Relaxed surfaces of Pd2ZrGe (P63/mmc)

Miller indices refer to the conventional cell with roughly a = 4.3 Å, c = 8.6 Å. A slab's termination, or an adsorbate's site, needn't be the most stable one. Unless it was free, the lattice is the bulk crystal's, which may come from another functional.

A (11-20) slab with CO added as an adsorbate (1 C, 16 Ge, 1 O, 32 Pd and 16 Zr atoms), relaxed in r2SCAN with the first 32 atoms held:
66
Lattice="8.5507 0 0 0 14.8607 0 0 0 21.4349" pbc="T T F"
Ge 4.903 7.642 6.034
Ge 7.909 7.642 6.034
Pd 0.636 2.385 6.118
Pd 3.626 2.385 6.118
Pd 4.891 5.135 6.151
Pd 7.922 5.135 6.151
Pd 0.691 9.92 6.184
Pd 3.571 9.92 6.184
Ge 0.715 14.753 6.194
Ge 3.548 14.753 6.194
Zr 6.406 10.076 6.436
Pd 5.035 12.509 6.443
Pd 7.778 12.509 6.443
Zr 2.131 12.304 6.466
Zr 6.406 2.818 6.64
Zr 2.131 4.685 6.71
Pd 4.998 1.151 8.235
Pd 7.815 1.151 8.235
Zr 2.131 8.804 8.2
Ge 0.021 3.699 8.273
Ge 4.241 3.699 8.273
Zr 6.406 6.209 8.266
Pd 0.738 6.433 8.278
Pd 3.524 6.433 8.278
Ge 0.131 11.185 8.337
Ge 4.131 11.185 8.337
Pd 5.032 8.744 8.42
Pd 7.78 8.744 8.42
Zr 2.131 1.472 8.472
Pd 0.739 13.68 8.563
Pd 3.523 13.68 8.563
Zr 6.406 13.644 8.664
Zr 2.131 4.873 10.122
Pd 4.992 4.894 10.336
Pd 7.82 4.894 10.336
Zr 6.406 2.226 10.41
Pd 0.762 9.831 10.466
Pd 3.5 9.831 10.466
Ge 4.301 0.007 10.603
Ge 8.512 0.007 10.603
Ge 4.294 7.386 10.568
Ge 8.52 7.386 10.568
Pd 5.01 12.131 10.604
Pd 7.803 12.131 10.604
Zr 2.131 12.356 10.605
Pd 0.722 2.547 10.659
Pd 3.54 2.547 10.659
Zr 6.406 9.752 10.66
Zr 2.131 0.869 12.241
Zr 6.406 13.869 12.165
Zr 6.406 6.292 12.344
Pd 0.706 5.911 12.557
Pd 3.557 5.913 12.558
Zr 2.131 8.604 12.574
Ge 5.042 3.785 12.699
Ge 7.77 3.785 12.698
Pd 4.988 8.651 12.679
Pd 7.825 8.651 12.679
Pd 0.611 13.449 12.734
Pd 3.651 13.449 12.733
Pd 4.908 1.3 12.776
Pd 7.905 1.3 12.776
Ge 0.614 10.959 12.848
Ge 3.65 10.959 12.847
C 2.131 6.453 13.838
O 2.13 7.369 14.634

A (11-20) slab with CO added as an adsorbate (1 C, 16 Ge, 1 O, 32 Pd and 16 Zr atoms), relaxed in r2SCAN with the first 32 atoms held:
66
Lattice="8.5507 0 0 0 14.8607 0 0 0 21.4349" pbc="T T F"
Ge 4.903 7.642 6.034
Ge 7.909 7.642 6.034
Pd 0.636 2.385 6.118
Pd 3.626 2.385 6.118
Pd 4.891 5.135 6.151
Pd 7.922 5.135 6.151
Pd 0.691 9.92 6.184
Pd 3.571 9.92 6.184
Ge 0.715 14.753 6.194
Ge 3.548 14.753 6.194
Zr 6.406 10.076 6.436
Pd 5.035 12.509 6.443
Pd 7.778 12.509 6.443
Zr 2.131 12.304 6.466
Zr 6.406 2.818 6.64
Zr 2.131 4.685 6.71
Pd 4.998 1.151 8.235
Pd 7.815 1.151 8.235
Zr 2.131 8.804 8.2
Ge 0.021 3.699 8.273
Ge 4.241 3.699 8.273
Zr 6.406 6.209 8.266
Pd 0.738 6.433 8.278
Pd 3.524 6.433 8.278
Ge 0.131 11.185 8.337
Ge 4.131 11.185 8.337
Pd 5.032 8.744 8.42
Pd 7.78 8.744 8.42
Zr 2.131 1.472 8.472
Pd 0.739 13.68 8.563
Pd 3.523 13.68 8.563
Zr 6.406 13.644 8.664
Zr 2.131 4.928 10.213
Pd 5.007 4.892 10.309
Pd 7.806 4.892 10.309
Zr 6.406 2.242 10.401
Pd 0.743 9.818 10.466
Pd 3.519 9.818 10.466
Ge 4.296 0.017 10.604
Ge 8.517 0.017 10.604
Pd 0.722 2.556 10.645
Pd 3.54 2.556 10.645
Ge 4.452 7.397 10.568
Ge 8.361 7.397 10.568
Pd 5.015 12.135 10.6
Pd 7.798 12.135 10.6
Zr 2.131 12.383 10.615
Zr 6.406 9.762 10.668
Zr 2.131 0.896 12.243
Zr 6.406 13.893 12.162
Pd 0.761 6.074 12.422
Pd 3.501 6.074 12.422
Zr 2.131 8.479 12.438
Zr 6.406 6.241 12.464
Ge 4.986 3.809 12.676
Ge 7.827 3.809 12.676
Pd 0.604 13.454 12.735
Pd 3.658 13.454 12.735
Pd 4.911 1.321 12.765
Pd 7.902 1.321 12.765
Pd 4.932 8.73 12.797
Pd 7.881 8.73 12.797
Ge 0.694 10.952 12.845
Ge 3.568 10.952 12.845
C 6.406 7.811 14.143
O 6.406 8.165 15.269

A (10-13) slab (16 Ge, 32 Pd and 16 Zr atoms), relaxed in r2SCAN:
64
Lattice="4.2899 0 0 0 28.0953 0 0 0 24.0456" pbc="T T F"
Ge 0 3.09 8.272
Zr 2.145 4.95 8.447
Ge 2.145 8.113 8.355
Pd 0 9.462 8.469
Pd 2.145 14.332 8.482
Ge 0 13.12 8.578
Ge 0 22.112 8.624
Pd 0 0.205 8.723
Pd 0 6.72 8.708
Zr 0 18.895 8.667
Pd 2.145 23.383 8.716
Zr 2.145 11.228 8.838
Pd 2.145 20.582 8.82
Ge 2.145 27.135 8.84
Pd 2.145 1.964 8.877
Pd 0 16.095 8.881
Zr 0 25.211 9.084
Ge 0 5.051 10.639
Pd 2.145 6.636 10.617
Pd 0 11.338 10.575
Zr 2.145 15.991 10.609
Pd 0 20.706 10.844
Pd 2.145 25.34 10.794
Zr 0 1.815 10.861
Ge 2.145 19.275 10.914
Zr 0 8.493 11.023
Pd 2.145 13.195 10.977
Pd 2.145 3.722 11.073
Pd 0 17.814 11.065
Zr 2.145 22.495 11.273
Pd 0 27.173 11.264
Ge 2.145 10.837 11.948
Ge 0 24.72 12.097
Pd 2.145 8.384 12.781
Zr 0 13.062 12.773
Pd 0 3.74 12.973
Pd 2.145 17.743 12.981
Zr 2.145 27.064 13.022
Ge 0 16.282 13.131
Pd 0 22.362 13.068
Zr 2.145 5.647 13.185
Pd 2.145 14.851 13.201
Pd 0 10.217 13.252
Pd 0 0.826 13.429
Ge 2.145 2.41 13.406
Zr 0 19.566 13.436
Pd 2.145 24.219 13.471
Zr 2.145 10.346 14.962
Pd 0 5.498 15.169
Ge 0 8.422 15.206
Pd 0 14.975 15.225
Pd 2.145 19.462 15.164
Zr 0 24.329 15.207
Pd 2.145 0.742 15.338
Pd 2.145 7.257 15.323
Pd 0 12.174 15.33
Ge 2.145 13.445 15.422
Zr 2.145 16.662 15.379
Ge 2.145 22.437 15.468
Zr 0 2.512 15.599
Pd 0 21.225 15.564
Pd 2.145 26.095 15.577
Ge 0 27.444 15.691
Ge 2.145 4.371 15.774

A (10-13) slab with H added as an adsorbate (32 Ge, 1 H, 64 Pd and 32 Zr atoms), relaxed in r2SCAN with the first 66 atoms held:
129
Lattice="8.5798 0 0 0 28.0953 0 0 0 24.0456" pbc="T T F"
Ge 0 3.09 7.022
Ge 4.29 3.09 7.022
Ge 2.145 8.113 7.105
Ge 6.435 8.113 7.105
Zr 2.145 4.95 7.197
Zr 6.435 4.95 7.197
Pd 0 9.462 7.219
Pd 4.29 9.462 7.219
Pd 2.145 14.332 7.232
Pd 6.435 14.332 7.232
Ge 0 13.12 7.328
Ge 4.29 13.12 7.328
Zr 0 18.895 7.417
Zr 4.29 18.895 7.417
Ge 0 22.112 7.374
Ge 4.29 22.112 7.374
Pd 0 0.205 7.473
Pd 4.29 0.205 7.473
Pd 0 6.72 7.458
Pd 4.29 6.72 7.458
Pd 2.145 23.383 7.466
Pd 6.435 23.383 7.466
Pd 2.145 1.964 7.627
Pd 6.435 1.964 7.627
Zr 2.145 11.228 7.588
Zr 6.435 11.228 7.588
Pd 0 16.095 7.631
Pd 4.29 16.095 7.631
Pd 2.145 20.582 7.57
Pd 6.435 20.582 7.57
Ge 2.145 27.135 7.59
Ge 6.435 27.135 7.59
Zr 0 25.211 7.834
Zr 4.29 25.211 7.834
Pd 0 11.338 9.325
Pd 4.29 11.338 9.325
Ge 0 5.051 9.389
Ge 4.29 5.051 9.389
Pd 2.145 6.636 9.367
Pd 6.435 6.636 9.367
Zr 2.145 15.991 9.359
Zr 6.435 15.991 9.359
Pd 2.145 25.34 9.544
Pd 6.435 25.34 9.544
Zr 0 1.815 9.611
Zr 4.29 1.815 9.611
Pd 0 20.706 9.594
Pd 4.29 20.706 9.594
Pd 2.145 13.195 9.727
Pd 6.435 13.195 9.727
Ge 2.145 19.275 9.664
Ge 6.435 19.275 9.664
Pd 2.145 3.722 9.823
Pd 6.435 3.722 9.823
Zr 0 8.493 9.773
Zr 4.29 8.493 9.773
Pd 0 17.814 9.815
Pd 4.29 17.814 9.815
Zr 2.145 22.495 10.023
Zr 6.435 22.495 10.023
Pd 0 27.173 10.014
Pd 4.29 27.173 10.014
Ge 2.145 10.837 10.698
Ge 6.435 10.837 10.698
Ge 0 24.72 10.847
Ge 4.29 24.72 10.847
Pd 2.145 8.381 11.53
Pd 6.435 8.381 11.53
Zr 0 13.055 11.528
Zr 4.29 13.061 11.518
Pd 0 3.743 11.724
Pd 4.29 3.742 11.725
Pd 2.148 17.74 11.725
Pd 6.432 17.74 11.725
Pd 0 22.353 11.818
Pd 4.29 22.36 11.811
Zr 2.144 27.055 11.774
Zr 6.436 27.055 11.774
Zr 2.145 5.647 11.932
Zr 6.435 5.647 11.932
Ge 0 16.3 11.9
Ge 4.29 16.275 11.867
Pd 0 10.21 12.008
Pd 4.29 10.211 12.007
Pd 2.138 14.854 11.951
Pd 6.442 14.854 11.951
Pd 0 0.829 12.173
Pd 4.29 0.828 12.174
Ge 2.145 2.405 12.15
Ge 6.435 2.405 12.15
Zr 0 19.55 12.206
Zr 4.29 19.562 12.217
Pd 2.143 24.212 12.218
Pd 6.437 24.212 12.218
Zr 2.148 10.35 13.704
Zr 6.432 10.35 13.704
Pd 0 5.508 13.918
Pd 4.29 5.516 13.913
Ge 4.29 8.401 13.939
Pd 2.118 19.433 13.929
Pd 6.462 19.433 13.929
Zr 0 24.312 13.947
Zr 4.29 24.351 13.938
Ge 0 8.416 13.954
Pd 0 14.974 13.975
Pd 4.29 14.971 13.965
Pd 2.143 0.738 14.082
Pd 6.437 0.738 14.082
Pd 2.141 7.254 14.081
Pd 6.439 7.254 14.081
Pd 0 12.171 14.088
Pd 4.29 12.178 14.076
Zr 2.159 16.67 14.126
Zr 6.421 16.67 14.126
Ge 2.142 13.445 14.173
Ge 6.438 13.445 14.173
Ge 2.162 22.466 14.218
Ge 6.418 22.466 14.218
Zr 0 2.517 14.346
Zr 4.29 2.517 14.346
Pd 4.29 21.219 14.307
Pd 2.144 26.094 14.333
Pd 6.436 26.094 14.333
H 0 19.415 14.406
Pd 0 21.262 14.353
Ge 0 27.441 14.43
Ge 4.29 27.447 14.43
Ge 2.148 4.376 14.519
Ge 6.432 4.376 14.519

A (10-13) slab with H added as an adsorbate (32 Ge, 1 H, 64 Pd and 32 Zr atoms), relaxed in r2SCAN with the first 66 atoms held:
129
Lattice="8.5798 0 0 0 28.0953 0 0 0 24.0456" pbc="T T F"
Ge 0 3.09 7.022
Ge 4.29 3.09 7.022
Ge 2.145 8.113 7.105
Ge 6.435 8.113 7.105
Zr 2.145 4.95 7.197
Zr 6.435 4.95 7.197
Pd 0 9.462 7.219
Pd 4.29 9.462 7.219
Pd 2.145 14.332 7.232
Pd 6.435 14.332 7.232
Ge 0 13.12 7.328
Ge 4.29 13.12 7.328
Zr 0 18.895 7.417
Zr 4.29 18.895 7.417
Ge 0 22.112 7.374
Ge 4.29 22.112 7.374
Pd 0 0.205 7.473
Pd 4.29 0.205 7.473
Pd 0 6.72 7.458
Pd 4.29 6.72 7.458
Pd 2.145 23.383 7.466
Pd 6.435 23.383 7.466
Pd 2.145 1.964 7.627
Pd 6.435 1.964 7.627
Zr 2.145 11.228 7.588
Zr 6.435 11.228 7.588
Pd 0 16.095 7.631
Pd 4.29 16.095 7.631
Pd 2.145 20.582 7.57
Pd 6.435 20.582 7.57
Ge 2.145 27.135 7.59
Ge 6.435 27.135 7.59
Zr 0 25.211 7.834
Zr 4.29 25.211 7.834
Pd 0 11.338 9.325
Pd 4.29 11.338 9.325
Ge 0 5.051 9.389
Ge 4.29 5.051 9.389
Pd 2.145 6.636 9.367
Pd 6.435 6.636 9.367
Zr 2.145 15.991 9.359
Zr 6.435 15.991 9.359
Pd 2.145 25.34 9.544
Pd 6.435 25.34 9.544
Zr 0 1.815 9.611
Zr 4.29 1.815 9.611
Pd 0 20.706 9.594
Pd 4.29 20.706 9.594
Pd 2.145 13.195 9.727
Pd 6.435 13.195 9.727
Ge 2.145 19.275 9.664
Ge 6.435 19.275 9.664
Pd 2.145 3.722 9.823
Pd 6.435 3.722 9.823
Zr 0 8.493 9.773
Zr 4.29 8.493 9.773
Pd 0 17.814 9.815
Pd 4.29 17.814 9.815
Zr 2.145 22.495 10.023
Zr 6.435 22.495 10.023
Pd 0 27.173 10.014
Pd 4.29 27.173 10.014
Ge 2.145 10.837 10.698
Ge 6.435 10.837 10.698
Ge 0 24.72 10.847
Ge 4.29 24.72 10.847
Pd 2.15 8.395 11.505
Zr 4.293 13.06 11.534
Zr 8.578 13.077 11.539
Pd 6.435 8.328 11.578
Pd 0.049 3.755 11.736
Pd 4.249 3.758 11.728
Ge 0.005 16.204 11.74
Pd 6.449 17.735 11.735
Pd 2.127 17.779 11.738
Pd 0.033 22.368 11.816
Pd 4.259 22.364 11.815
Zr 6.435 26.961 11.792
Zr 2.145 27.125 11.776
Ge 2.147 2.199 11.884
Zr 2.146 5.653 11.92
Ge 4.283 16.343 11.94
Ge 6.436 2.252 11.969
Zr 6.443 5.539 12.024
Pd 4.291 10.207 12.006
Pd 8.578 10.212 12
Pd 2.16 14.871 11.972
Pd 6.422 14.852 11.968
Pd 4.31 0.812 12.197
Pd 8.559 0.813 12.198
Zr 4.326 19.59 12.21
Zr 8.539 19.592 12.194
Pd 6.434 24.142 12.229
Pd 2.144 24.283 12.189
Zr 2.135 10.28 13.693
Zr 6.438 10.311 13.727
Pd 2.142 19.583 13.847
Pd 4.168 5.441 13.945
Pd 0.102 5.472 13.94
Ge 8.499 8.357 13.896
Ge 4.349 8.412 13.954
Pd 0.005 14.966 13.959
Pd 4.281 15.001 13.99
Pd 6.44 19.394 13.988
Zr 0.14 24.341 13.977
Zr 4.151 24.341 13.973
Pd 6.431 0.487 14.106
Pd 2.143 1.135 14.139
Pd 2.146 7.341 14.052
Pd 0.004 12.156 14.059
Pd 4.28 12.155 14.074
Ge 2.156 13.389 14.101
Ge 6.417 13.396 14.118
Zr 6.457 16.664 14.143
Zr 2.121 16.764 14.137
Pd 6.406 7.127 14.175
Ge 2.142 22.275 14.179
Zr 4.665 2.593 14.301
Zr 8.192 2.585 14.312
Ge 2.125 3.953 14.278
Pd 4.432 21.288 14.314
Pd 8.436 21.28 14.308
Pd 2.145 26.329 14.313
Ge 6.437 22.757 14.407
Pd 6.433 25.862 14.373
Ge 0.004 27.457 14.424
Ge 4.28 27.463 14.432
Ge 6.435 4.655 14.812
H 0.036 16.384 15.012

A (10-13) slab with H added as an adsorbate (32 Ge, 1 H, 64 Pd and 32 Zr atoms), relaxed in r2SCAN with the first 66 atoms held:
129
Lattice="8.5798 0 0 0 28.0953 0 0 0 24.0456" pbc="T T F"
Ge 0 3.09 7.022
Ge 4.29 3.09 7.022
Ge 2.145 8.113 7.105
Ge 6.435 8.113 7.105
Zr 2.145 4.95 7.197
Zr 6.435 4.95 7.197
Pd 0 9.462 7.219
Pd 4.29 9.462 7.219
Pd 2.145 14.332 7.232
Pd 6.435 14.332 7.232
Ge 0 13.12 7.328
Ge 4.29 13.12 7.328
Zr 0 18.895 7.417
Zr 4.29 18.895 7.417
Ge 0 22.112 7.374
Ge 4.29 22.112 7.374
Pd 0 0.205 7.473
Pd 4.29 0.205 7.473
Pd 0 6.72 7.458
Pd 4.29 6.72 7.458
Pd 2.145 23.383 7.466
Pd 6.435 23.383 7.466
Pd 2.145 1.964 7.627
Pd 6.435 1.964 7.627
Zr 2.145 11.228 7.588
Zr 6.435 11.228 7.588
Pd 0 16.095 7.631
Pd 4.29 16.095 7.631
Pd 2.145 20.582 7.57
Pd 6.435 20.582 7.57
Ge 2.145 27.135 7.59
Ge 6.435 27.135 7.59
Zr 0 25.211 7.834
Zr 4.29 25.211 7.834
Pd 0 11.338 9.325
Pd 4.29 11.338 9.325
Ge 0 5.051 9.389
Ge 4.29 5.051 9.389
Pd 2.145 6.636 9.367
Pd 6.435 6.636 9.367
Zr 2.145 15.991 9.359
Zr 6.435 15.991 9.359
Pd 2.145 25.34 9.544
Pd 6.435 25.34 9.544
Zr 0 1.815 9.611
Zr 4.29 1.815 9.611
Pd 0 20.706 9.594
Pd 4.29 20.706 9.594
Pd 2.145 13.195 9.727
Pd 6.435 13.195 9.727
Ge 2.145 19.275 9.664
Ge 6.435 19.275 9.664
Pd 2.145 3.722 9.823
Pd 6.435 3.722 9.823
Zr 0 8.493 9.773
Zr 4.29 8.493 9.773
Pd 0 17.814 9.815
Pd 4.29 17.814 9.815
Zr 2.145 22.495 10.023
Zr 6.435 22.495 10.023
Pd 0 27.173 10.014
Pd 4.29 27.173 10.014
Ge 2.145 10.837 10.698
Ge 6.435 10.837 10.698
Ge 0 24.72 10.847
Ge 4.29 24.72 10.847
Pd 2.153 8.358 11.527
Pd 6.427 8.358 11.527
Zr 0 12.993 11.533
Zr 4.29 13.061 11.544
Pd 0 3.741 11.721
Pd 4.29 3.758 11.732
Pd 2.211 17.761 11.709
Pd 6.369 17.761 11.709
Pd 0 22.357 11.807
Pd 4.29 22.373 11.81
Zr 2.143 27.057 11.769
Zr 6.436 27.057 11.769
Zr 2.136 5.649 11.939
Zr 6.444 5.649 11.939
Ge 0 16.323 11.93
Pd 0 10.125 11.987
Pd 4.29 10.195 11.969
Pd 2.144 14.885 11.983
Pd 6.436 14.885 11.983
Ge 4.29 16.312 11.965
Pd 0 0.831 12.173
Pd 4.29 0.834 12.175
Ge 2.149 2.41 12.151
Ge 6.431 2.41 12.151
Zr 0 19.531 12.211
Zr 4.29 19.597 12.169
Pd 2.146 24.219 12.227
Pd 6.433 24.219 12.227
Zr 2.201 10.333 13.674
Zr 6.378 10.333 13.674
Ge 4.29 8.294 13.833
Pd 0 5.45 13.947
Pd 4.29 5.573 13.904
Pd 0 14.466 13.87
Pd 4.29 14.892 13.939
Pd 2.122 19.492 13.887
Pd 6.457 19.492 13.887
Zr 0 24.337 13.947
Zr 4.29 24.344 13.953
Pd 2.139 0.749 14.083
Pd 6.441 0.749 14.083
Pd 2.08 7.268 14.099
Pd 6.5 7.268 14.099
Ge 0 8.551 14.074
Pd 4.29 12.105 14.134
Zr 1.673 16.741 14.145
Zr 6.907 16.741 14.145
Pd 0 11.825 14.199
Ge 2.202 13.445 14.234
Ge 6.377 13.445 14.234
Ge 2.143 22.447 14.225
Ge 6.437 22.447 14.225
Zr 0 2.529 14.333
Pd 0 21.252 14.317
Pd 4.29 21.254 14.306
Pd 2.146 26.107 14.328
Pd 6.434 26.107 14.328
Zr 4.29 2.518 14.354
Ge 0 27.458 14.45
Ge 4.29 27.452 14.428
Ge 2.184 4.392 14.536
Ge 6.396 4.392 14.536
H 0 17.064 15.196

A (10-13) slab with CO added as an adsorbate (1 C, 32 Ge, 1 O, 64 Pd and 32 Zr atoms), relaxed in r2SCAN with the first 66 atoms held:
130
Lattice="8.5798 0 0 0 28.0953 0 0 0 24.0456" pbc="T T F"
Ge 0 3.09 7.022
Ge 4.29 3.09 7.022
Ge 2.145 8.113 7.105
Ge 6.435 8.113 7.105
Zr 2.145 4.95 7.197
Zr 6.435 4.95 7.197
Pd 0 9.462 7.219
Pd 4.29 9.462 7.219
Pd 2.145 14.332 7.232
Pd 6.435 14.332 7.232
Ge 0 13.12 7.328
Ge 4.29 13.12 7.328
Zr 0 18.895 7.417
Zr 4.29 18.895 7.417
Ge 0 22.112 7.374
Ge 4.29 22.112 7.374
Pd 0 0.205 7.473
Pd 4.29 0.205 7.473
Pd 0 6.72 7.458
Pd 4.29 6.72 7.458
Pd 2.145 23.383 7.466
Pd 6.435 23.383 7.466
Pd 2.145 1.964 7.627
Pd 6.435 1.964 7.627
Zr 2.145 11.228 7.588
Zr 6.435 11.228 7.588
Pd 0 16.095 7.631
Pd 4.29 16.095 7.631
Pd 2.145 20.582 7.57
Pd 6.435 20.582 7.57
Ge 2.145 27.135 7.59
Ge 6.435 27.135 7.59
Zr 0 25.211 7.834
Zr 4.29 25.211 7.834
Pd 0 11.338 9.325
Pd 4.29 11.338 9.325
Ge 0 5.051 9.389
Ge 4.29 5.051 9.389
Pd 2.145 6.636 9.367
Pd 6.435 6.636 9.367
Zr 2.145 15.991 9.359
Zr 6.435 15.991 9.359
Pd 2.145 25.34 9.544
Pd 6.435 25.34 9.544
Zr 0 1.815 9.611
Zr 4.29 1.815 9.611
Pd 0 20.706 9.594
Pd 4.29 20.706 9.594
Pd 2.145 13.195 9.727
Pd 6.435 13.195 9.727
Ge 2.145 19.275 9.664
Ge 6.435 19.275 9.664
Pd 2.145 3.722 9.823
Pd 6.435 3.722 9.823
Zr 0 8.493 9.773
Zr 4.29 8.493 9.773
Pd 0 17.814 9.815
Pd 4.29 17.814 9.815
Zr 2.145 22.495 10.023
Zr 6.435 22.495 10.023
Pd 0 27.173 10.014
Pd 4.29 27.173 10.014
Ge 2.145 10.837 10.698
Ge 6.435 10.837 10.698
Ge 0 24.72 10.847
Ge 4.29 24.72 10.847
Pd 2.156 8.385 11.506
Zr 8.579 13.022 11.512
Zr 4.286 13.181 11.531
Pd 6.411 8.325 11.574
Pd 0.029 3.772 11.717
Pd 2.369 17.69 11.743
Pd 6.204 17.666 11.749
Pd 4.239 3.771 11.752
Pd 4.264 22.448 11.787
Zr 6.44 26.986 11.776
Zr 2.148 27.117 11.8
Ge 2.145 2.226 11.902
Zr 2.136 5.663 11.93
Pd 4.293 10.249 11.943
Pd 2.113 14.893 11.946
Pd 6.45 14.874 11.936
Ge 8.57 16.249 11.863
Pd 0.032 22.313 11.862
Ge 6.437 2.249 11.956
Zr 6.422 5.561 12.027
Pd 8.577 10.135 11.987
Zr 4.337 19.781 12.049
Pd 0 0.822 12.193
Pd 4.308 0.825 12.197
Pd 6.454 24.162 12.239
Pd 2.131 24.288 12.224
Zr 0.004 19.272 12.266
Ge 4.392 8.262 13.749
Zr 2.248 10.306 13.685
Zr 6.349 10.353 13.708
Pd 4.28 15.112 13.743
Ge 4.249 17.609 13.75
Pd 4.205 5.57 13.917
Pd 0.006 14.488 13.939
Pd 2.36 19.517 13.871
Zr 4.236 24.304 13.932
Pd 0.152 5.407 13.968
Pd 4.292 12.228 14.045
Pd 6.258 19.408 13.969
Zr 0.076 24.288 14.001
Pd 6.462 0.544 14.093
Pd 2.154 1.104 14.133
Pd 2.104 7.393 14.074
Ge 8.548 8.641 14.096
Ge 2.201 13.417 14.095
Ge 6.371 13.459 14.147
Ge 2.043 22.284 14.105
Pd 6.581 7.186 14.179
Pd 0.025 11.821 14.186
Zr 6.931 16.683 14.171
Zr 1.508 16.829 14.178
Ge 6.581 22.422 14.213
Zr 4.702 2.61 14.321
Zr 8.234 2.635 14.28
Ge 2.24 3.978 14.309
Pd 4.349 21.403 14.29
Pd 2.162 26.279 14.324
C 8.461 18.695 14.364
Pd 8.552 20.912 14.382
Pd 6.437 25.943 14.351
Ge 0.043 27.489 14.436
Ge 4.29 27.463 14.394
Ge 6.428 4.704 14.806
O 8.487 17.747 15.341

A (10-13) slab with CO added as an adsorbate (1 C, 32 Ge, 1 O, 64 Pd and 32 Zr atoms), relaxed in r2SCAN with the first 66 atoms held:
130
Lattice="8.5798 0 0 0 28.0953 0 0 0 24.0456" pbc="T T F"
Ge 0 3.09 7.022
Ge 4.29 3.09 7.022
Ge 2.145 8.113 7.105
Ge 6.435 8.113 7.105
Zr 2.145 4.95 7.197
Zr 6.435 4.95 7.197
Pd 0 9.462 7.219
Pd 4.29 9.462 7.219
Pd 2.145 14.332 7.232
Pd 6.435 14.332 7.232
Ge 0 13.12 7.328
Ge 4.29 13.12 7.328
Zr 0 18.895 7.417
Zr 4.29 18.895 7.417
Ge 0 22.112 7.374
Ge 4.29 22.112 7.374
Pd 0 0.205 7.473
Pd 4.29 0.205 7.473
Pd 0 6.72 7.458
Pd 4.29 6.72 7.458
Pd 2.145 23.383 7.466
Pd 6.435 23.383 7.466
Pd 2.145 1.964 7.627
Pd 6.435 1.964 7.627
Zr 2.145 11.228 7.588
Zr 6.435 11.228 7.588
Pd 0 16.095 7.631
Pd 4.29 16.095 7.631
Pd 2.145 20.582 7.57
Pd 6.435 20.582 7.57
Ge 2.145 27.135 7.59
Ge 6.435 27.135 7.59
Zr 0 25.211 7.834
Zr 4.29 25.211 7.834
Pd 0 11.338 9.325
Pd 4.29 11.338 9.325
Ge 0 5.051 9.389
Ge 4.29 5.051 9.389
Pd 2.145 6.636 9.367
Pd 6.435 6.636 9.367
Zr 2.145 15.991 9.359
Zr 6.435 15.991 9.359
Pd 2.145 25.34 9.544
Pd 6.435 25.34 9.544
Zr 0 1.815 9.611
Zr 4.29 1.815 9.611
Pd 0 20.706 9.594
Pd 4.29 20.706 9.594
Pd 2.145 13.195 9.727
Pd 6.435 13.195 9.727
Ge 2.145 19.275 9.664
Ge 6.435 19.275 9.664
Pd 2.145 3.722 9.823
Pd 6.435 3.722 9.823
Zr 0 8.493 9.773
Zr 4.29 8.493 9.773
Pd 0 17.814 9.815
Pd 4.29 17.814 9.815
Zr 2.145 22.495 10.023
Zr 6.435 22.495 10.023
Pd 0 27.173 10.014
Pd 4.29 27.173 10.014
Ge 2.145 10.837 10.698
Ge 6.435 10.837 10.698
Ge 0 24.72 10.847
Ge 4.29 24.72 10.847
Pd 2.154 8.364 11.529
Pd 6.426 8.364 11.529
Zr 0 13.015 11.522
Zr 4.29 13.045 11.557
Pd 0 3.74 11.725
Pd 4.29 3.746 11.729
Pd 2.232 17.749 11.692
Pd 6.348 17.749 11.692
Ge 0 16.229 11.826
Pd 0 22.329 11.847
Pd 4.29 22.389 11.773
Zr 2.143 27.045 11.776
Zr 6.437 27.045 11.776
Zr 2.141 5.643 11.935
Zr 6.439 5.643 11.935
Pd 0 10.147 11.988
Pd 4.29 10.189 11.998
Pd 2.159 14.887 11.99
Pd 6.421 14.887 11.99
Ge 4.29 16.319 12.012
Zr 4.29 19.611 12.14
Pd 0 0.825 12.172
Pd 4.29 0.823 12.176
Ge 2.146 2.402 12.155
Ge 6.434 2.402 12.155
Pd 2.135 24.206 12.231
Pd 6.444 24.206 12.231
Zr 0 19.423 12.264
Zr 2.159 10.339 13.686
Zr 6.421 10.339 13.686
Pd 0 5.49 13.929
Pd 4.29 5.516 13.923
Ge 4.29 8.382 13.939
Pd 0 14.649 13.902
Pd 4.29 14.85 13.946
Pd 2.198 19.56 13.886
Pd 6.382 19.56 13.886
Zr 4.29 24.323 13.927
Ge 0 8.433 13.972
Zr 0 24.308 13.97
Pd 2.145 0.726 14.082
Pd 6.434 0.726 14.082
Pd 2.132 7.251 14.093
Pd 6.448 7.251 14.093
Pd 0 11.98 14.12
Pd 4.29 12.081 14.127
Ge 2.175 13.436 14.192
Ge 6.405 13.436 14.192
Zr 1.625 16.882 14.153
Zr 6.955 16.882 14.153
Ge 2.096 22.419 14.23
Ge 6.484 22.419 14.23
Zr 0 2.511 14.341
Zr 4.29 2.509 14.345
Pd 4.29 21.297 14.253
Pd 2.147 26.079 14.342
Pd 6.433 26.079 14.342
C 0 18.736 14.35
Pd 0 21.138 14.424
Ge 0 27.443 14.438
Ge 4.29 27.426 14.428
Ge 2.153 4.375 14.528
Ge 6.427 4.375 14.528
O 0 17.775 15.329
